Relaxed structures: Fm-3m ThGe(100) on Fm-3m TiN(100)

1 cell of ThGe(100) on 2 of TiN(100), with [01-1] along [001]; the film is strained by −1.5% and −1.5% in the plane and +0.4% along its normal. The learned potential PET-MAD placed the film on the substrate, for up to three pairs of terminations. DFT then relaxed up to 6 Å on each side of the interface, with the rest of the substrate held and the rest of the film rigid, and the same atoms of each slab alone.

The interface (4 Ge, 12 N, 4 Th and 12 Ti atoms), relaxed in r2SCAN+rVV10:
32
Lattice="2.9929 2.9929 0 -2.9929 2.9929 0 0 0 35.84" pbc="T T F"
N -2.991 2.993 6.702
N 0.001 2.993 6.702
Ti -1.496 4.487 6.884
Ti 1.497 4.487 6.884
Ti -0.002 2.991 8.885
Ti 2.991 2.991 8.885
N -1.497 4.488 8.865
N 1.496 4.488 8.865
Ti 1.494 1.496 10.965
N 0 2.992 10.995
Ti 1.494 4.489 10.965
N 0 5.984 10.995
N 1.494 1.497 13.094
Ti -0.002 2.993 13.11
Ti 2.991 2.993 13.11
N 1.495 4.489 13.065
N -0.002 2.993 15.249
N 2.99 2.993 15.249
Ti 1.494 4.49 15.171
Ti 1.494 1.497 15.259
N 1.494 4.49 17.185
Ti -0.003 2.994 17.332
Ti 2.991 2.994 17.331
N 1.494 1.498 17.457
Ge -1.502 1.502 19.763
Th 1.491 1.502 20.093
Th -1.499 1.5 23.115
Ge 1.493 1.5 23.103
Ge -1.504 1.505 26.142
Th 1.493 1.502 26.119
Th -1.5 1.501 29.079
Ge 1.495 1.503 29.264

The strained slab of Fm-3m ThGe(100) alone (4 Ge and 4 Th atoms), relaxed in r2SCAN+rVV10:
8
Lattice="2.9929 2.9929 0 -2.9929 2.9929 0 0 0 22.4" pbc="T T F"
Ge -1.524 1.546 6.591
Th 1.469 1.546 6.696
Th -1.523 1.546 9.662
Ge 1.47 1.546 9.661
Ge -1.525 1.547 12.713
Th 1.472 1.544 12.69
Th -1.52 1.543 15.65
Ge 1.474 1.546 15.835
